Relaxed surfaces of TlIn7P8 (P3m1)

Miller indices refer to the conventional cell with roughly a = 8.3 Å, c = 6.8 Å. A slab's termination, or an adsorbate's site, needn't be the most stable one. Unless it was free, the lattice is the bulk crystal's, which may come from another functional.

A (10-10) slab with S added as an adsorbate (In7P8STl), relaxed in r2SCAN+rVV10 with the first 8 atoms held:
17
Lattice="6.8422 0 0 0 8.327 0 0 0 19.2119" pbc="T T F"
P 6.184 0 5.811
P 6.184 4.163 5.812
In 3.835 0 6.499
In 3.835 4.163 6.501
In 0.003 2.078 7.15
P 2.558 2.078 7.15
In 0.003 6.249 7.15
P 2.558 6.249 7.15
P 5.964 2.124 9.57
In 3.369 2.214 9.649
In 3.369 6.133 9.648
P 5.964 6.226 9.57
In 0.316 4.175 10.328
P 2.81 0.008 10.87
Tl 6.729 0.012 10.948
P 2.659 4.174 11.086
S 4.19 0.002 12.39
